Relaxed structures from a DFT study of one H2O molecule in hydrogenated amorphous silicon carbide (SiC:H) with 42% H (modelled as Si40C44H60)

They can include metastable forms, forms that only their symmetry keeps from distorting, and reference structures, such as a clean host or a free molecule. Many lattices were held, and may come from another functional. Learned potentials proposed many of the starting structures, and made any amorphous part.

A cell of the film with one added H2O (44 C, 62 H, 1 O and 40 Si atoms), relaxed in r2SCAN+rVV10:
147
Lattice="10.943 0.0954 0.0464 0.0958 11.2304 -0.11 0.0471 -0.1086 11.5707" pbc="T T T"
H 4.726 2.084 0
Si 9.621 3.115 0.028
Si 8.385 5.742 0.048
H 0.743 7.316 0.024
H 7.912 10.895 -0.02
C 7.882 3.945 0.061
H 7.155 7.878 0.124
H 3.069 1.062 0.17
C 6.873 6.82 0.223
H 5.598 11.014 0.234
Si 4.021 4.333 0.378
H 10.081 9.653 0.397
C 10.853 10.414 0.558
Si 1.586 9.505 0.705
Si 3.068 6.861 0.845
C 1.391 7.659 0.835
H 2.779 3.825 1.036
H 10.593 5.938 1.087
C 4.486 8.052 1.163
H 7.874 10.241 1.394
C 6.997 1.777 1.5
C 9.575 5.899 1.49
H 10.597 10.971 1.47
H 6.041 1.243 1.593
Si 6.923 3.694 1.683
C 5.339 4.8 1.673
Si 5.823 6.728 1.737
H 0.347 2.844 1.793
C 10.191 2.959 1.811
H 0.907 7.382 1.774
H 2.998 5.926 2.004
H 9.401 6.862 1.97
H 2.902 11.17 1.958
C 2.511 10.17 2.185
H 7.594 1.39 2.34
H 9.84 2.053 2.321
O 7.759 9.862 2.284
H 6.799 9.883 2.447
H 4.856 4.502 2.612
Si 3.869 8.977 2.645
Si 9.558 4.491 2.724
H 10.166 8.496 2.748
H 7.645 7.632 3.022
H 1.845 10.286 3.049
C 7.791 4.208 3.306
H 4.67 1.079 3.392
C 6.709 7.172 3.38
H 3.178 7.857 3.381
H 9.338 0.116 3.828
C 10.413 8.175 3.763
H 7.827 3.303 3.942
H 10.492 4.775 3.854
H 10.224 7.108 3.874
H 0.55 8.231 3.865
C 5.022 9.667 3.904
H 4.633 5.56 4
H 0.172 10.847 3.983
H 2.162 1.408 4.129
H 5.334 2.735 4.322
H 7.534 0.394 4.405
Si 7.026 5.626 4.362
Si 5.116 0.211 4.51
C 10.123 11.002 4.496
Si 6.225 8.486 4.691
C 5.201 5.349 4.917
Si 9.605 9.288 5.003
H 2.667 3.678 5.079
C 6.804 0.608 5.193
H 9.256 5.787 5.238
H 2.489 9.023 5.264
H 6.887 1.667 5.441
H 2.919 6.63 5.38
Si 4.983 3.603 5.464
C 7.783 9.116 5.521
Si 3.893 9.492 5.451
Si 2.509 1.385 5.581
H 9.829 2.28 5.616
H 0.996 5.758 5.845
C 8.3 5.94 5.76
C 3.844 0.12 5.908
C 3.144 3.165 5.945
Si 10.157 0.901 6.076
H 0.294 4.165 6.092
Si 4.225 6.463 6.082
H 1.326 10.826 6.108
C 5.008 8.145 6.226
C 1.052 0.649 6.518
Si 7.422 10.731 6.517
C 0.821 4.983 6.599
Si 8.424 7.71 6.638
H 0.114 8.005 6.715
C 10.113 8.653 6.718
C 6.269 3.648 6.828
Si 7.942 4.547 7.057
H 6.502 2.644 7.193
Si 2.425 4.316 7.315
H 10.004 3.083 7.407
H 0.15 5.385 7.366
C 8.956 0.276 7.456
H 5.306 1.616 7.509
Si 4.527 0.386 7.597
C 3.819 5.554 7.677
C 5.983 10.385 7.82
C 9.111 3.29 8.004
H 1.377 7.093 8.002
Si 5.742 8.484 7.952
H 2.816 9.418 8.048
Si 9.934 9.975 8.096
Si 5.135 4.297 8.19
Si 1.376 0.636 8.348
C 7.47 7.754 8.265
H 0.536 1.748 8.83
H 9.51 3.9 8.823
Si 7.733 5.959 8.815
C 3.225 0.855 8.934
Si 8.686 1.619 8.851
C 1.69 7.305 9.028
C 0.524 10.414 9.019
C 2.157 3.679 9.075
Si 3.414 6.562 9.231
Si 1.889 9.151 9.215
Si 3.742 2.699 9.342
H 1.23 3.149 9.264
Si 8.199 9.145 9.418
C 6.281 4.928 9.501
C 4.854 7.767 9.495
Si 6.559 10.898 9.506
H 2.112 4.581 9.695
H 10.017 5.353 9.741
H 0.96 6.835 9.691
C 7.037 1.489 9.776
C 9.204 6.043 9.976
H 9.621 7.053 9.958
Si 6.539 3.277 10.402
Si 5.581 6.304 10.511
Si 3.464 0.034 10.635
C 9.544 1.421 10.616
Si 10.939 0.219 10.786
H 8.627 8.655 10.753
C 2.733 9.606 10.784
C 5.289 10.555 10.829
C 4.773 2.867 10.938
H 1.21 0.951 11.006
H 10.651 3.933 10.982
C 3.792 5.788 10.958
Si 4.476 8.866 11.005
Si 7.877 1.027 11.428

A cell of the film with one added H2O (44 C, 62 H, 1 O and 40 Si atoms), relaxed in r2SCAN+rVV10:
147
Lattice="10.943 0.0954 0.0464 0.0958 11.2304 -0.11 0.0471 -0.1086 11.5707" pbc="T T T"
H 4.72 2.093 0.006
H 0.736 7.315 0.014
Si 9.602 3.099 0.052
C 7.873 3.944 0.069
Si 8.387 5.735 0.053
H 7.161 7.882 0.107
H 7.899 10.865 0.092
H 3.065 1.064 0.169
C 6.878 6.825 0.216
H 5.602 11.002 0.229
Si 4.032 4.352 0.348
H 10.065 9.675 0.408
C 10.856 10.418 0.561
Si 1.585 9.506 0.697
Si 3.079 6.887 0.803
C 1.391 7.657 0.821
H 2.767 3.834 0.977
H 10.594 5.895 1.104
C 4.49 8.067 1.143
C 6.974 1.776 1.505
C 9.573 5.883 1.503
H 10.616 10.992 1.466
H 6.02 1.237 1.594
Si 6.901 3.692 1.682
C 5.324 4.811 1.661
Si 5.818 6.739 1.721
H 0.308 2.819 1.846
C 10.154 2.944 1.843
H 0.917 7.37 1.762
H 3.049 5.961 1.958
H 9.421 6.852 1.976
H 2.893 11.171 1.952
C 2.506 10.169 2.177
H 7.566 1.398 2.355
H 9.789 2.042 2.35
H 2.253 4.176 2.601
H 4.838 4.518 2.601
Si 3.874 8.985 2.631
H 10.186 8.496 2.738
Si 9.523 4.481 2.752
H 7.66 7.621 3.013
H 1.843 10.281 3.044
C 7.748 4.208 3.302
H 4.657 1.081 3.393
C 6.706 7.187 3.363
H 3.173 7.853 3.351
O 1.903 4.442 3.469
H 2.055 5.399 3.5
H 9.34 0.147 3.833
C 10.421 8.185 3.76
H 7.779 3.309 3.945
H 10.381 4.769 3.923
H 10.241 7.115 3.871
H 0.557 8.254 3.859
C 4.998 9.664 3.907
H 4.618 5.549 3.996
H 0.17 10.863 3.977
H 2.176 1.424 4.14
H 5.317 2.738 4.322
H 7.532 0.416 4.403
Si 7.009 5.631 4.355
Si 5.103 0.204 4.503
C 10.123 11.008 4.493
Si 6.218 8.501 4.675
C 5.19 5.35 4.912
Si 9.615 9.292 5.01
H 2.681 3.648 5.116
C 6.793 0.61 5.187
H 9.241 5.791 5.223
H 2.479 9.013 5.28
H 6.863 1.67 5.436
H 2.913 6.64 5.382
Si 4.973 3.601 5.471
C 7.785 9.124 5.503
Si 3.885 9.488 5.454
Si 2.516 1.391 5.593
H 9.824 2.283 5.612
C 8.288 5.945 5.75
C 3.842 0.113 5.912
H 0.995 5.788 5.891
C 3.161 3.148 5.989
H 0.32 4.178 6.048
Si 10.157 0.91 6.079
Si 4.225 6.463 6.079
H 1.323 10.829 6.108
C 5.013 8.143 6.221
C 1.05 0.652 6.518
Si 7.421 10.738 6.512
C 0.823 4.976 6.607
Si 8.419 7.711 6.627
H 0.111 8.004 6.717
C 10.113 8.654 6.716
C 6.275 3.651 6.823
Si 7.945 4.547 7.052
H 6.507 2.647 7.189
Si 2.428 4.308 7.322
H 10.007 3.08 7.415
H 0.137 5.335 7.382
C 8.954 0.278 7.454
H 5.31 1.616 7.51
Si 4.528 0.387 7.595
C 3.823 5.555 7.672
C 5.988 10.385 7.816
Si 5.748 8.486 7.943
C 9.111 3.287 8.009
H 1.379 7.095 7.991
H 2.815 9.427 8.041
Si 9.932 9.979 8.095
Si 5.139 4.297 8.186
Si 1.374 0.641 8.347
C 7.476 7.755 8.259
H 0.535 1.753 8.831
H 9.507 3.898 8.828
Si 7.744 5.958 8.812
C 3.224 0.859 8.931
Si 8.684 1.616 8.863
C 1.695 7.31 9.017
C 0.521 10.417 9.017
C 2.159 3.686 9.088
Si 3.421 6.571 9.211
Si 1.887 9.156 9.207
Si 3.743 2.702 9.338
H 1.232 3.153 9.276
Si 8.202 9.147 9.417
C 6.289 4.925 9.497
C 4.86 7.774 9.484
Si 6.559 10.899 9.505
H 2.114 4.586 9.71
H 10.022 5.345 9.748
H 0.969 6.835 9.681
C 7.038 1.479 9.789
C 9.211 6.036 9.982
H 9.63 7.046 9.967
Si 6.545 3.269 10.405
Si 5.592 6.31 10.493
Si 3.462 0.04 10.631
C 9.532 1.409 10.632
H 8.645 8.646 10.741
Si 10.936 0.219 10.787
C 2.732 9.608 10.776
C 5.285 10.562 10.82
C 4.773 2.868 10.934
C 3.797 5.798 10.934
H 1.207 0.953 11.002
H 10.643 3.912 11.013
Si 4.48 8.877 10.99
Si 7.868 0.979 11.455

A cell of the film with one added H2O (44 C, 62 H, 1 O and 40 Si atoms), relaxed in r2SCAN+rVV10:
147
Lattice="10.943 0.0954 0.0464 0.0958 11.2304 -0.11 0.0471 -0.1086 11.5707" pbc="T T T"
Si 9.67 2.997 0.03
C 7.94 3.842 0.047
Si 8.453 5.633 0.031
H 0.804 7.213 -0.008
H 3.131 0.962 0.147
H 7.227 7.78 0.084
H 7.966 10.763 0.069
C 6.945 6.724 0.193
H 5.669 10.899 0.208
Si 4.099 4.251 0.328
H 10.132 9.573 0.389
C 10.922 10.316 0.54
Si 1.651 9.404 0.676
Si 3.146 6.785 0.782
C 1.458 7.555 0.799
H 2.835 3.74 0.967
H 10.66 5.799 1.083
C 4.556 7.966 1.122
H 10.683 10.89 1.446
C 7.042 1.674 1.484
C 9.639 5.782 1.481
H 6.089 1.135 1.574
C 5.392 4.71 1.64
Si 6.968 3.59 1.66
Si 5.885 6.638 1.699
H 0.984 7.268 1.74
H 0.377 2.72 1.824
C 10.223 2.845 1.821
H 3.117 5.861 1.939
H 2.961 11.07 1.929
H 9.483 6.751 1.955
C 2.574 10.068 2.155
H 7.636 1.297 2.333
H 9.859 1.943 2.329
H 2.328 4.16 2.579
H 4.907 4.417 2.58
Si 3.94 8.883 2.609
Si 9.59 4.38 2.729
H 10.256 8.39 2.717
H 7.728 7.519 2.992
H 1.912 10.181 3.022
C 7.815 4.107 3.281
C 6.774 7.085 3.342
H 3.239 7.751 3.329
H 4.724 0.978 3.371
O 1.969 4.364 3.46
H 2.084 5.322 3.551
C 10.49 8.081 3.74
H 9.499 11.275 3.703
H 0.625 8.153 3.84
H 7.848 3.207 3.924
H 10.449 4.67 3.9
H 10.311 7.012 3.854
C 5.064 9.561 3.886
H 4.684 5.447 3.974
H 0.234 10.764 3.952
H 2.242 1.32 4.118
H 5.384 2.635 4.301
Si 7.075 5.529 4.333
H 7.598 0.316 4.382
Si 5.169 0.101 4.482
C 10.188 10.906 4.471
Si 6.285 8.399 4.653
C 5.256 5.248 4.89
Si 9.682 9.19 4.989
H 2.748 3.544 5.093
C 6.858 0.507 5.167
H 9.307 5.689 5.201
H 2.546 8.909 5.258
H 6.928 1.568 5.417
Si 5.04 3.499 5.449
H 2.98 6.538 5.36
Si 3.951 9.385 5.433
C 7.851 9.021 5.481
Si 2.583 1.288 5.572
H 9.891 2.181 5.591
C 8.355 5.843 5.729
C 3.908 0.01 5.891
H 1.059 5.691 5.876
C 3.228 3.044 5.967
H 0.385 4.079 6.027
Si 10.223 0.807 6.058
Si 4.292 6.361 6.057
H 1.389 10.725 6.087
C 5.079 8.041 6.199
C 1.116 0.548 6.496
Si 7.487 10.635 6.491
C 0.89 4.876 6.587
Si 8.485 7.609 6.606
H 0.178 7.902 6.695
C 10.179 8.552 6.694
C 6.341 3.548 6.802
Si 8.011 4.444 7.031
H 6.573 2.544 7.167
Si 2.495 4.205 7.3
C 9.02 0.176 7.433
H 10.074 2.979 7.396
H 0.205 5.231 7.365
H 5.376 1.513 7.488
Si 4.594 0.285 7.574
C 3.889 5.452 7.65
C 6.055 10.283 7.794
Si 5.815 8.384 7.921
C 9.177 3.185 7.988
H 1.447 6.995 7.968
H 2.881 9.325 8.02
Si 9.998 9.877 8.073
Si 5.206 4.194 8.165
C 7.542 7.653 8.237
Si 1.44 0.538 8.325
Si 8.75 1.513 8.841
H 0.601 1.651 8.808
H 9.57 3.796 8.808
Si 7.81 5.856 8.79
C 3.29 0.757 8.91
C 1.761 7.208 8.994
C 0.587 10.315 8.996
C 2.225 3.583 9.066
Si 3.487 6.469 9.19
Si 1.954 9.054 9.186
Si 3.81 2.599 9.317
H 1.299 3.051 9.255
Si 8.268 9.045 9.396
C 6.355 4.823 9.476
C 4.926 7.672 9.462
Si 6.625 10.796 9.483
H 2.182 4.484 9.688
H 10.089 5.243 9.725
H 1.034 6.732 9.657
C 7.105 1.377 9.768
H 9.696 6.944 9.945
C 9.277 5.934 9.96
Si 6.611 3.167 10.384
Si 5.658 6.208 10.472
Si 3.528 -0.063 10.61
C 9.599 1.306 10.611
Si 0.059 0.021 10.719
H 8.711 8.544 10.719
C 2.798 9.505 10.755
C 5.351 10.46 10.799
C 4.839 2.766 10.914
C 3.864 5.696 10.912
H 1.274 0.85 10.981
H 10.709 3.811 10.991
Si 4.547 8.774 10.969
Si 7.935 0.876 11.434
H 4.833 1.882 11.557

A cell of the film with one added H2O (44 C, 62 H, 1 O and 40 Si atoms), relaxed in r2SCAN+rVV10:
147
Lattice="10.943 0.0954 0.0464 0.0958 11.2304 -0.11 0.0471 -0.1086 11.5707" pbc="T T T"
H 4.679 2.105 0
Si 9.574 3.135 0.029
Si 8.338 5.761 0.049
H 0.696 7.338 0.026
H 7.859 10.916 -0.021
C 7.834 3.965 0.063
H 7.108 7.898 0.126
H 3.022 1.083 0.17
C 6.826 6.84 0.224
H 5.552 11.035 0.234
Si 3.973 4.354 0.378
H 10.037 9.672 0.399
C 10.807 10.435 0.56
Si 1.541 9.526 0.706
Si 3.021 6.882 0.846
C 1.345 7.681 0.837
H 2.731 3.846 1.036
H 10.546 5.958 1.089
C 4.439 8.073 1.163
H 7.906 10.238 1.376
C 6.95 1.796 1.501
C 9.528 5.92 1.491
H 10.55 10.99 1.472
H 5.995 1.261 1.596
Si 6.875 3.714 1.685
C 5.292 4.82 1.674
Si 5.776 6.748 1.737
H 0.299 2.866 1.794
C 10.143 2.98 1.812
H 0.861 7.404 1.776
H 2.953 5.947 2.005
H 9.354 6.883 1.971
H 2.857 11.192 1.958
C 2.466 10.192 2.186
H 7.55 1.41 2.34
H 9.793 2.074 2.323
O 7.801 9.841 2.26
H 6.845 9.88 2.439
H 4.808 4.523 2.613
Si 3.826 8.999 2.644
Si 9.51 4.512 2.725
H 10.125 8.514 2.752
H 7.6 7.648 3.023
H 1.801 10.307 3.05
C 7.743 4.228 3.308
H 4.623 1.101 3.391
C 6.662 7.192 3.381
H 3.136 7.88 3.382
H 9.296 0.136 3.829
C 10.371 8.194 3.767
H 7.78 3.324 3.943
H 10.443 4.795 3.855
H 10.181 7.127 3.879
H 0.509 8.249 3.87
C 4.979 9.69 3.903
H 4.586 5.581 4.001
H 0.128 10.868 3.986
H 2.113 1.43 4.13
H 5.286 2.756 4.323
H 7.49 0.417 4.404
Si 6.978 5.646 4.363
Si 5.07 0.233 4.508
C 10.079 11.023 4.498
Si 6.179 8.507 4.692
C 5.153 5.37 4.918
Si 9.562 9.308 5.003
H 2.619 3.699 5.079
C 6.759 0.629 5.192
H 9.208 5.808 5.238
H 2.444 9.046 5.261
H 6.842 1.689 5.44
H 2.871 6.652 5.381
Si 3.848 9.514 5.449
Si 4.935 3.625 5.465
C 7.738 9.137 5.52
Si 2.462 1.406 5.582
H 9.783 2.301 5.618
H 0.948 5.779 5.845
C 8.253 5.961 5.761
C 3.799 0.142 5.907
C 3.096 3.187 5.946
Si 10.111 0.922 6.078
H 0.247 4.186 6.092
Si 4.177 6.484 6.083
H 1.28 10.847 6.109
C 4.961 8.166 6.226
C 1.006 0.67 6.52
Si 7.376 10.752 6.516
C 0.773 5.004 6.6
Si 8.377 7.731 6.638
C 10.067 8.673 6.72
C 6.222 3.669 6.829
H 11.01 8.12 6.764
Si 7.894 4.568 7.058
H 6.455 2.665 7.193
Si 2.377 4.338 7.316
H 9.959 3.106 7.412
H 0.102 5.406 7.366
C 8.909 0.296 7.457
H 5.259 1.638 7.51
Si 4.48 0.408 7.597
C 3.772 5.576 7.678
C 5.937 10.406 7.819
C 9.063 3.311 8.006
H 1.328 7.113 8.004
Si 5.695 8.505 7.952
H 2.768 9.438 8.048
Si 9.888 9.996 8.097
Si 5.088 4.318 8.191
Si 1.329 0.657 8.349
C 7.423 7.775 8.265
H 0.489 1.768 8.831
H 9.458 3.921 8.827
Si 7.686 5.98 8.815
C 3.178 0.876 8.934
Si 8.639 1.639 8.852
C 1.643 7.326 9.03
C 0.477 10.435 9.02
C 2.109 3.7 9.076
Si 3.367 6.583 9.232
Si 1.842 9.171 9.216
Si 3.695 2.72 9.342
H 1.182 3.17 9.265
Si 8.151 9.166 9.418
C 6.234 4.949 9.502
C 4.807 7.788 9.495
Si 6.512 10.919 9.506
H 2.065 4.602 9.696
H 9.97 5.375 9.741
H 0.913 6.856 9.694
C 6.989 1.51 9.776
C 9.157 6.063 9.977
H 9.572 7.075 9.96
Si 6.492 3.298 10.403
Si 5.534 6.324 10.511
Si 3.417 0.055 10.635
C 9.497 1.441 10.618
Si 10.892 0.239 10.787
H 8.578 8.676 10.753
C 2.687 9.627 10.784
C 5.242 10.576 10.829
C 4.726 2.887 10.938
H 1.162 0.972 11.007
H 10.603 3.953 10.982
C 3.745 5.809 10.958
Si 4.429 8.887 11.005
Si 7.829 1.048 11.428

A cell of the film with one added H2O (44 C, 62 H, 1 O and 40 Si atoms), relaxed in r2SCAN+rVV10:
147
Lattice="11.4474 0.0899 0.2457 0.0923 10.924 -0.1013 0.2457 -0.1011 11.2469" pbc="T T T"
C 1.934 2.47 0.175
Si 3.072 0.956 0.251
H 6.285 9.397 0.361
H 2.83 9.468 0.368
C 2.172 10.349 0.409
C 3.386 5.4 0.485
H 5.391 0.527 0.97
C 10.597 2.044 1.049
H 7.351 2.731 1.043
C 9.489 5.035 1.003
Si 5.157 5.864 0.969
C 8.627 8.075 0.962
Si 10.483 8.658 0.978
H 10.494 5.428 1.205
H 4.878 7.286 1.234
H 11.296 7.482 1.396
Si 9.553 0.539 1.526
C 4.504 0.927 1.477
H 2.897 5.388 1.472
Si 0.753 2.483 1.683
H 5.358 3.663 1.792
H 4.77 1.892 1.911
H 9.031 4.84 1.986
Si 1.229 10.344 2.008
H 7.105 9.987 2.15
C 10.813 10.105 2.151
H 4.288 0.24 2.305
C 5.584 4.604 2.319
H 2.013 8.04 2.278
H 7.259 1.062 2.381
H 0.71 3.808 2.358
H 6.671 4.582 2.477
H 5.474 8.118 2.608
Si 7.736 8.749 2.645
C 8.261 1.133 2.817
H 6.473 6.703 2.787
H 3.216 9.186 2.842
C 1.335 1.137 2.865
H 8.486 2.201 2.919
C 2.144 8.946 2.885
H 2.389 1.383 3.061
C 6.291 7.697 3.197
H 10.756 7.9 3.527
H 8.62 6.179 3.619
H 3.347 5.11 3.727
H 0.804 1.238 3.817
H 1.898 8.699 3.915
Si 10.479 9.316 3.85
H 4.411 2.017 3.966
H 7.876 3.536 4.044
Si 4.706 4.533 3.974
H 10.593 4.378 4.115
H 0.803 6.851 4.075
C 8.672 9.386 4.187
H 2.394 0.287 4.63
Si 8.281 0.422 4.569
H 10.558 1.499 4.58
H 5.185 9.855 4.578
C 4.559 2.796 4.721
C 8.741 6.265 4.708
Si 5.574 7.375 4.905
C 0.411 6.521 5.036
H 4.162 7.869 4.976
H 3.439 10.109 5.028
C 7.7 3.512 5.125
Si 10.438 5.438 5.164
H 0.931 9.932 5.201
C 5.58 5.57 5.264
O 2.867 10.831 5.335
C 9.832 1.364 5.387
H 1.925 2.317 5.404
H 1.19 5.946 5.54
Si 8.433 7.961 5.463
C 11.345 9.665 5.527
Si 7.403 5.275 5.584
Si 6.154 2.521 5.655
C 6.748 0.729 5.766
H 2.692 5.193 5.768
Si 5.899 9.989 5.889
Si 3.181 2.757 6.063
Si 9.207 3.01 6.12
C 6.68 8.216 6.146
H 8.206 9.96 6.271
Si 11.346 8.009 6.447
Si 10.403 10.944 6.528
C 3.073 4.548 6.561
C 10.257 4.552 6.817
Si 4.825 5.001 6.913
C 9.574 7.732 6.976
C 8.74 10.399 7.1
H 0.85 2.753 7.311
C 5.758 3.378 7.336
H 4.295 8.912 7.324
C 4.839 9.859 7.401
Si 7.543 0.913 7.479
H 2.466 4.687 7.455
C 7.619 5.665 7.465
H 1.675 6.894 7.506
H 4.098 10.64 7.514
C 8.479 2.52 7.688
C 0.955 7.691 7.732
H 2.901 0.92 7.795
C 3.395 1.89 7.766
Si 9.371 6.038 7.787
Si 6.592 7.26 7.849
H 1.556 8.591 7.925
H 4.029 7.053 8.027
Si 11.456 3.912 8.136
H 0.409 0.629 8.245
Si 7.31 3.941 8.153
C 4.925 6.432 8.152
Si 8.886 8.972 8.204
H 0.841 4.96 8.325
C 10.819 0.397 8.387
H 2.742 2.535 8.378
Si 5.084 2.189 8.628
Si 9.692 1.833 8.896
C 6.456 0.794 9.012
Si 5.898 9.944 8.951
H 2.087 10.115 8.953
C 7.282 8.596 9.12
H 4.871 6.034 9.174
H 2.691 4.24 9.475
C 9.921 6.318 9.638
Si 11.58 7.391 9.635
Si 10.201 10.079 9.648
C 10.845 3.033 9.759
H 10.414 5.362 9.883
H 3.87 0.713 10.131
H 4.992 9.66 10.093
H 6.615 6.366 10.218
H 1.094 6.455 10.159
Si 1.301 10.26 10.208
Si 7.963 1.157 10.256
C 5.039 3.095 10.294
Si 6.79 3.943 10.377
Si 0.563 1.725 10.516
C 11.422 9.026 10.543
Si 3.319 3.762 10.733
H 5.235 2.287 11.011
C 6.915 5.705 11.044
Si 7.865 9.071 10.999
C 8.947 10.666 11.027
H 3.178 6.145 11.2
C 7.96 2.754 11.259
Si 8.774 6.268 11.324
Si 9.814 3.269 11.401

A cell of the film with one added H2O (44 C, 62 H, 1 O and 40 Si atoms), relaxed in r2SCAN+rVV10:
147
Lattice="11.4474 0.0899 0.2457 0.0923 10.924 -0.1013 0.2457 -0.1011 11.2469" pbc="T T T"
C 1.923 2.475 0.151
Si 3.064 0.972 0.255
H 2.802 6.168 0.308
H 6.282 9.391 0.358
H 2.803 9.499 0.445
C 2.16 10.385 0.443
C 3.382 5.294 0.619
H 5.398 0.579 0.962
C 10.59 2.053 1.048
H 7.351 2.735 1.033
C 9.482 5.04 0.991
Si 5.155 5.844 0.987
C 8.628 8.074 0.96
Si 10.489 8.661 0.986
H 10.488 5.439 1.184
H 4.86 7.263 1.239
H 11.3 7.487 1.413
Si 9.553 0.546 1.53
C 4.504 0.963 1.471
H 3.027 5.066 1.636
Si 0.752 2.505 1.675
H 5.473 3.654 1.786
H 4.754 1.933 1.904
H 9.034 4.845 1.978
Si 1.225 10.389 2.041
H 7.118 9.994 2.143
C 10.811 10.113 2.157
H 4.299 0.273 2.299
H 0.702 3.855 2.3
C 5.652 4.596 2.325
H 2.12 8.118 2.321
H 7.253 1.068 2.38
H 6.735 4.621 2.503
H 5.471 8.143 2.598
Si 7.74 8.753 2.639
C 8.255 1.136 2.816
H 6.467 6.723 2.762
C 1.32 1.182 2.88
H 8.483 2.203 2.921
C 2.174 9.027 2.936
H 3.227 9.339 2.937
H 2.379 1.37 3.105
C 6.285 7.711 3.184
H 10.769 7.908 3.538
H 8.63 6.187 3.609
H 3.382 5.08 3.704
H 0.8 1.276 3.837
H 4.45 1.995 3.942
Si 10.486 9.324 3.85
H 7.892 3.53 4.036
Si 4.74 4.51 3.954
H 1.921 8.759 3.959
H 10.607 4.385 4.11
H 0.816 6.861 4.078
C 8.678 9.388 4.184
Si 8.279 0.417 4.565
H 10.557 1.488 4.577
H 5.054 9.905 4.612
C 4.586 2.771 4.702
C 8.746 6.27 4.699
Si 5.564 7.367 4.885
C 0.419 6.528 5.037
H 4.15 7.842 4.959
C 7.713 3.51 5.117
Si 10.446 5.444 5.159
C 5.592 5.558 5.243
H 0.937 9.965 5.172
C 9.83 1.36 5.384
H 1.996 2.135 5.406
H 1.198 5.955 5.545
Si 8.428 7.967 5.453
C 11.36 9.677 5.535
Si 6.174 2.511 5.645
Si 7.412 5.273 5.568
H 2.692 5.139 5.71
C 6.745 0.719 5.763
Si 5.852 9.998 5.872
Si 3.208 2.715 6.039
Si 9.215 3.009 6.115
C 6.663 8.223 6.126
H 8.193 9.954 6.277
Si 11.351 8.013 6.45
C 3.069 4.506 6.515
Si 10.307 0.022 6.631
C 10.261 4.554 6.811
Si 4.829 4.971 6.873
C 9.573 7.737 6.965
C 8.738 10.393 7.098
H 0.848 2.748 7.298
C 5.763 3.367 7.322
H 4.292 8.901 7.325
H 2.453 4.652 7.402
C 7.62 5.665 7.446
C 4.822 9.856 7.411
Si 7.546 0.91 7.47
H 1.658 6.878 7.509
H 4.068 10.621 7.552
C 8.479 2.518 7.68
C 0.945 7.679 7.742
H 2.896 0.92 7.845
C 3.417 1.874 7.758
Si 9.369 6.04 7.777
Si 6.591 7.256 7.821
H 4.04 7.035 7.888
H 1.554 8.568 7.959
Si 7.312 3.942 8.141
Si 11.456 3.907 8.133
C 4.92 6.412 8.093
Si 8.888 8.969 8.204
H 0.404 0.622 8.253
H 2.77 2.555 8.339
H 0.855 4.947 8.319
C 10.814 0.395 8.388
Si 5.096 2.183 8.625
Si 9.691 1.834 8.893
Si 5.916 9.951 8.936
C 6.462 0.796 9.005
H 2.067 10.15 8.951
H 4.831 6.034 9.121
C 7.274 8.59 9.108
H 2.718 4.319 9.497
C 9.897 6.319 9.627
H 3.093 7.072 9.634
Si 11.561 7.38 9.644
Si 10.204 10.077 9.653
C 10.842 3.031 9.753
H 10.39 5.361 9.871
H 3.904 8.355 9.938
H 3.871 0.706 10.138
H 5.027 9.687 10.103
H 1.022 6.392 10.168
H 6.592 6.369 10.212
O 3.081 7.885 10.157
Si 1.312 10.234 10.229
Si 7.967 1.159 10.253
C 5.038 3.096 10.28
Si 6.786 3.946 10.365
Si 0.554 1.709 10.516
C 11.419 9.018 10.547
Si 3.319 3.761 10.741
H 5.234 2.294 11.002
C 6.897 5.707 11.035
Si 7.867 9.073 11.002
C 8.944 10.668 11.025
C 7.957 2.758 11.249
Si 8.76 6.269 11.315
Si 9.812 3.272 11.393
